Relaxed surfaces of CaNi4O8 (R-3m)

Miller indices refer to the conventional cell with roughly a = 5.7 Å, c = 16.7 Å. A slab's termination, or an adsorbate's site, needn't be the most stable one. Unless it was free, the lattice is the bulk crystal's, which may come from another functional.

A (01-12) slab (6 Ca, 24 Ni and 48 O atoms, net moment 1.9 μB), relaxed in r2SCAN+U with the first 26 atoms held:
78
Lattice="6.4687 0 0 0 11.3233 0 0 0 26.0723" pbc="T T F"
O 6.046 1.323 11.741
O 6.046 4.339 11.741
O 6.046 6.984 11.741
O 6.046 10.001 11.741
Ca 1.513 0 11.99
Ni 4.748 0 11.99
Ni 4.748 2.831 11.99
Ca 1.513 5.662 11.99
Ni 4.748 5.662 11.99
Ni 4.748 8.492 11.99
O 3.449 1.323 12.238
O 3.449 4.339 12.238
O 3.449 6.984 12.238
O 3.449 10.001 12.238
O 4.74 0 13.879
O 4.74 5.662 13.879
O 4.726 2.831 13.995
O 4.726 8.492 13.995
Ni 3.509 1.415 14.105
Ni 3.509 4.246 14.105
Ni 3.509 7.077 14.105
Ni 3.509 9.908 14.105
O 2.292 0 14.215
O 2.292 5.662 14.215
O 2.278 2.831 14.331
O 2.278 8.492 14.331
O 2.034 1.419 7.477
O 2.088 4.107 7.514
O 2.067 7.213 7.48
O 2.032 9.897 7.468
Ni 0.882 -0.001 7.792
Ni 0.846 2.797 7.809
Ni 1.012 5.659 7.818
Ni 0.846 8.53 7.805
Ca 3.901 2.744 7.895
Ca 3.906 8.558 7.885
O 6.035 1.4 7.996
O 6.006 4.15 7.986
O 6.001 7.18 7.992
O 6.033 9.92 7.995
O 0.755 2.824 9.798
O 0.762 5.664 9.761
O 0.751 8.501 9.81
O 0.781 11.321 9.789
Ni 6.022 1.403 9.888
Ni 6.01 4.242 9.869
Ni 6.008 7.085 9.869
Ni 6.019 9.918 9.89
O 4.797 2.815 9.972
O 4.791 8.509 9.972
O 4.766 0.002 10.093
O 4.762 5.661 10.086
O 3.537 1.481 15.964
O 3.516 4.186 15.971
O 3.539 7.145 15.965
O 3.519 9.848 15.969
Ni 2.201 5.653 16.138
Ni 2.201 11.315 16.138
Ni 2.234 2.82 16.175
Ni 2.236 8.482 16.176
O 0.957 1.489 16.279
O 0.932 4.124 16.29
O 0.959 7.152 16.28
O 0.936 9.789 16.289
Ca 5.442 2.819 16.369
Ca 5.445 8.479 16.367
O 2.268 2.815 18.018
O 2.239 5.644 17.974
O 2.27 8.478 18.018
O 2.239 11.307 17.974
Ni 1.036 1.401 18.259
Ni 1.033 4.231 18.252
Ni 1.038 7.063 18.26
Ni 1.034 9.893 18.252
O 6.371 2.815 18.551
O 6.37 5.645 18.556
O 6.372 8.477 18.551
O 6.369 11.306 18.556

A (01-12) slab (6 Ca, 24 Ni and 48 O atoms), relaxed in r2SCAN+U with the first 26 atoms held:
78
Lattice="6.4687 0 0 0 11.3233 0 0 0 26.0723" pbc="T T F"
O 6.046 1.323 11.741
O 6.046 4.339 11.741
O 6.046 6.984 11.741
O 6.046 10.001 11.741
Ca 1.513 0 11.99
Ni 4.748 0 11.99
Ni 4.748 2.831 11.99
Ca 1.513 5.662 11.99
Ni 4.748 5.662 11.99
Ni 4.748 8.492 11.99
O 3.449 1.323 12.238
O 3.449 4.339 12.238
O 3.449 6.984 12.238
O 3.449 10.001 12.238
O 4.74 0 13.879
O 4.74 5.662 13.879
O 4.726 2.831 13.995
O 4.726 8.492 13.995
Ni 3.509 1.415 14.105
Ni 3.509 4.246 14.105
Ni 3.509 7.077 14.105
Ni 3.509 9.908 14.105
O 2.292 0 14.215
O 2.292 5.662 14.215
O 2.278 2.831 14.331
O 2.278 8.492 14.331
O 2.018 1.453 7.471
O 2.017 4.212 7.466
O 2.019 7.114 7.471
O 2.017 9.873 7.466
Ni 0.873 0 7.785
Ni 0.829 2.833 7.793
Ni 0.873 5.662 7.785
Ni 0.829 8.495 7.793
Ca 3.801 2.835 7.924
Ca 3.802 8.498 7.922
O 6.032 1.423 7.993
O 6.027 4.239 7.992
O 6.032 7.085 7.992
O 6.028 9.901 7.992
O 0.775 -0.001 9.782
O 0.756 2.831 9.803
O 0.775 5.661 9.781
O 0.756 8.492 9.803
Ni 6.021 1.41 9.884
Ni 6.02 4.252 9.883
Ni 6.02 7.071 9.883
Ni 6.02 9.913 9.883
O 4.8 2.83 9.96
O 4.8 8.492 9.959
O 4.767 0 10.09
O 4.766 5.662 10.091
O 3.541 1.483 15.962
O 3.514 4.187 15.971
O 3.542 7.145 15.962
O 3.515 9.848 15.971
Ni 2.201 5.651 16.139
Ni 2.201 11.312 16.139
Ni 2.234 2.817 16.176
Ni 2.235 8.479 16.176
O 0.96 1.484 16.279
O 0.929 4.118 16.292
O 0.961 7.145 16.279
O 0.93 9.78 16.291
Ca 5.442 2.815 16.373
Ca 5.443 8.477 16.372
O 2.269 2.811 18.018
O 2.239 5.64 17.975
O 2.269 8.473 18.018
O 2.238 11.302 17.975
Ni 1.036 1.396 18.261
Ni 1.032 4.227 18.252
Ni 1.037 7.058 18.262
Ni 1.031 9.889 18.251
O 6.366 11.301 18.549
O 6.371 2.811 18.555
O 6.37 5.639 18.557
O 6.37 8.472 18.553

A (0001) slab (4 Ca, 16 Ni and 32 O atoms), relaxed in r2SCAN+U:
52
Lattice="5.6616 0 0 0 9.8063 0 0 0 26.1842" pbc="T T F"
Ca 0 0.051 7.823
O 1.342 0.81 9.3
O 4.319 0.81 9.3
O 1.459 5.695 9.346
O 4.203 5.695 9.346
O 2.831 8.153 9.283
O 0 8.292 9.268
O 0 3.286 9.363
O 2.831 3.39 9.353
Ni 0 1.678 10.334
Ni 1.42 4.112 10.306
Ni 4.242 4.112 10.306
Ni 0 6.531 10.311
Ni 2.831 6.537 10.26
Ni 1.427 9.001 10.296
Ni 4.235 9.001 10.296
Ni 2.831 1.673 10.358
O 2.831 4.934 11.247
O 1.479 7.401 11.249
O 4.183 7.401 11.249
O 0 0.047 11.273
O 1.313 2.525 11.324
O 4.349 2.525 11.324
O 0 4.817 11.326
O 2.831 9.69 11.302
Ca 0 3.304 13.104
Ca 2.831 8.137 13.081
O 2.831 1.587 14.911
O 0 1.751 14.883
O 1.352 4.039 14.935
O 4.31 4.039 14.935
O 0 6.507 14.938
O 2.831 6.623 14.858
O 1.518 8.915 14.86
O 4.144 8.915 14.86
Ni 0 9.768 15.826
Ni 2.831 9.762 15.85
Ni 1.404 2.44 15.888
Ni 4.258 2.44 15.888
Ni 0 4.904 15.924
Ni 2.831 4.909 15.874
Ni 1.411 7.329 15.878
Ni 4.25 7.329 15.878
O 1.372 5.746 16.838
O 4.29 5.746 16.838
O 0 8.05 16.832
O 2.831 8.155 16.822
O 1.488 0.825 16.884
O 4.173 0.825 16.884
O 2.831 3.149 16.916
O 0 3.288 16.901
Ca 2.831 1.584 18.361

A (01-15) slab (4 Ca, 16 Ni and 32 O atoms, net moment 2 μB), relaxed in r2SCAN+U with the first 22 atoms held:
52
Lattice="5.6616 0 0 2.8308 9.8964 0 0 0 25.4508" pbc="T T F"
Ni 2.831 0.674 10.606
Ni 5.662 0.674 10.606
O 1.323 1.954 10.936
O 4.339 1.954 10.936
O 2.831 7.399 11.568
O 5.662 7.336 11.666
Ca 5.662 3.598 11.989
Ni 4.246 8.546 11.989
Ni 7.077 8.546 11.989
O 2.831 9.756 12.311
O 5.662 9.694 12.41
O 4.339 5.242 13.041
O 6.984 5.242 13.041
Ni 2.831 6.522 13.372
Ni 5.662 6.522 13.372
O 4.339 7.802 13.702
O 6.984 7.802 13.702
O 5.662 3.35 14.333
O 2.831 3.288 14.432
Ni 1.415 4.498 14.754
Ni 4.246 4.498 14.754
Ca 5.662 9.446 14.754
O 1.402 3.616 7.628
O 4.26 3.616 7.628
Ni 2.831 4.811 7.949
Ni 5.662 4.871 7.972
O 4.21 6.031 8.171
O 7.114 6.031 8.171
O 2.831 1.535 8.942
O 5.662 1.507 8.918
Ca 2.831 7.495 9.17
Ni 1.411 2.743 9.253
Ni 4.25 2.743 9.253
O 2.831 3.849 9.727
O 5.662 3.877 9.714
O 4.17 9.299 10.275
O 7.153 9.299 10.275
O 5.662 5.717 15.086
O 2.831 5.651 15.168
O 1.518 1.276 15.598
O 4.143 1.276 15.598
Ni 2.831 2.443 16.102
Ni 5.662 2.403 16.051
O 1.479 3.759 16.49
O 4.183 3.759 16.49
O 5.662 9.072 17.118
Ca 2.831 5.357 17.289
Ni 1.406 0.336 17.413
Ni 4.255 0.336 17.413
O 2.831 9.033 17.355
O 2.831 1.597 17.731
O 5.662 1.558 17.697

A (01-18) slab (12 Ca, 48 Ni and 96 O atoms, net moment 4.7 μB), relaxed in r2SCAN+U with the first 66 atoms held:
156
Lattice="11.3233 0 0 5.6616 14.2167 0 0 0 27.144" pbc="T T F"
Ni 2.831 1.91 11.36
Ni 5.662 1.91 11.36
Ni 8.492 1.91 11.36
Ni 11.323 1.91 11.36
Ca 5.662 9.019 11.36
Ca 11.323 9.019 11.36
O 2.831 5.209 11.687
O 8.492 5.209 11.687
O 5.662 5.289 11.771
O 11.323 5.289 11.771
O 1.508 0.719 11.933
O 4.154 0.719 11.933
O 7.17 0.719 11.933
O 9.815 0.719 11.933
Ni 4.246 4.165 12.323
Ni 7.077 4.165 12.323
Ni 9.908 4.165 12.323
Ni 12.739 4.165 12.323
O 4.339 7.611 12.713
O 6.984 7.611 12.713
O 10.001 7.611 12.713
O 12.646 7.611 12.713
O 2.831 3.041 12.874
O 8.492 3.041 12.874
O 5.662 3.121 12.959
O 11.323 3.121 12.959
Ni 2.831 6.42 13.286
Ni 5.662 6.42 13.286
Ni 8.492 6.42 13.286
Ni 11.323 6.42 13.286
Ca 8.492 13.528 13.286
Ca 14.154 13.528 13.286
O 5.662 9.718 13.612
O 11.323 9.718 13.612
O 8.492 9.798 13.697
O 14.154 9.798 13.697
O 4.339 5.228 13.859
O 6.984 5.228 13.859
O 10.001 5.228 13.859
O 12.646 5.228 13.859
Ni 4.246 8.674 14.248
Ni 7.077 8.674 14.248
Ni 9.908 8.674 14.248
Ni 12.739 8.674 14.248
O 7.17 12.12 14.638
O 9.815 12.12 14.638
O 12.831 12.12 14.638
O 15.477 12.12 14.638
O 5.662 7.55 14.8
O 11.323 7.55 14.8
O 8.492 7.631 14.884
O 14.154 7.631 14.884
Ca 5.662 3.821 15.211
Ca 11.323 3.821 15.211
Ni 5.662 10.929 15.211
Ni 8.492 10.929 15.211
Ni 11.323 10.929 15.211
Ni 14.154 10.929 15.211
O 2.831 0.011 15.537
O 8.492 0.011 15.537
O 5.662 0.091 15.622
O 11.323 0.091 15.622
O 4.154 9.738 15.784
O 7.17 9.738 15.784
O 9.815 9.738 15.784
O 12.831 9.738 15.784
Ca 5.665 13.904 7.731
O 8.511 10.347 8.123
O 14.134 10.349 8.13
O 5.664 10.431 8.108
O 11.324 10.36 8.148
Ni 4.231 9.227 8.638
Ni 7.099 9.226 8.635
Ni 9.898 9.201 8.663
Ni 12.744 9.201 8.669
O 8.474 8.017 8.886
O 14.17 8.025 8.907
O 7.018 12.755 8.898
O 15.635 12.755 8.895
O 9.929 12.635 8.969
O 12.713 12.636 8.968
O 11.323 8.098 9.141
O 5.664 8.152 9.138
Ni 8.506 11.513 9.582
Ni 11.324 11.521 9.575
Ni 14.142 11.512 9.583
Ni 5.663 11.568 9.553
O 11.324 0.705 9.708
Ca 2.848 4.706 9.668
Ca 8.474 4.706 9.668
O 5.661 0.634 9.787
O 2.826 0.774 9.841
O 8.496 0.772 9.84
O 4.318 10.528 10.235
O 7.009 10.528 10.234
O 9.995 10.446 10.278
O 12.647 10.45 10.286
Ni 9.919 13.829 10.396
Ni 12.727 13.828 10.394
Ni 7.084 13.867 10.406
Ni 15.563 13.867 10.404
O 1.516 3.141 10.737
O 4.142 3.137 10.743
O 7.184 3.133 10.74
O 9.808 3.143 10.738
O 5.663 12.809 11.013
O 8.46 12.782 11.027
O 11.323 12.779 11.021
O 14.187 12.78 11.023
Ni 7.088 13.176 16.167
Ni 9.923 13.194 16.185
Ni 12.724 13.195 16.184
Ni 15.559 13.176 16.167
O 4.347 2.397 16.443
O 6.977 2.398 16.446
O 1.358 2.295 16.496
O 9.968 2.298 16.499
O 8.485 12.059 16.731
O 14.161 12.059 16.731
O 5.662 12.135 16.841
O 11.324 12.184 16.796
Ni 2.847 1.246 17.05
Ni 8.476 1.246 17.054
Ni 11.323 1.206 17.125
Ni 5.661 1.264 17.091
Ca 8.521 8.129 17.135
Ca 14.125 8.13 17.135
O 2.807 4.501 17.305
O 8.516 4.502 17.307
O 11.323 4.499 17.34
O 5.661 4.575 17.32
O 7.063 0.148 17.647
O 4.256 0.153 17.646
O 1.346 0.021 17.726
O 9.977 0.021 17.726
Ni 1.426 3.483 18.001
Ni 4.249 3.521 17.964
Ni 7.075 3.522 17.967
Ni 9.897 3.484 18.003
O 2.862 2.411 18.543
O 5.661 2.419 18.548
O 9.885 6.931 18.476
O 12.762 6.931 18.475
O 4.198 6.959 18.481
O 7.125 6.96 18.482
O 11.324 2.343 18.594
O 8.463 2.416 18.55
Ni 2.828 5.778 18.894
Ni 5.661 5.848 18.856
Ni 8.495 5.779 18.896
Ni 11.323 5.811 18.856
Ca 5.662 12.995 18.874
O 9.918 4.644 19.423
O 12.728 4.643 19.421
O 4.26 4.674 19.41
O 7.062 4.676 19.412
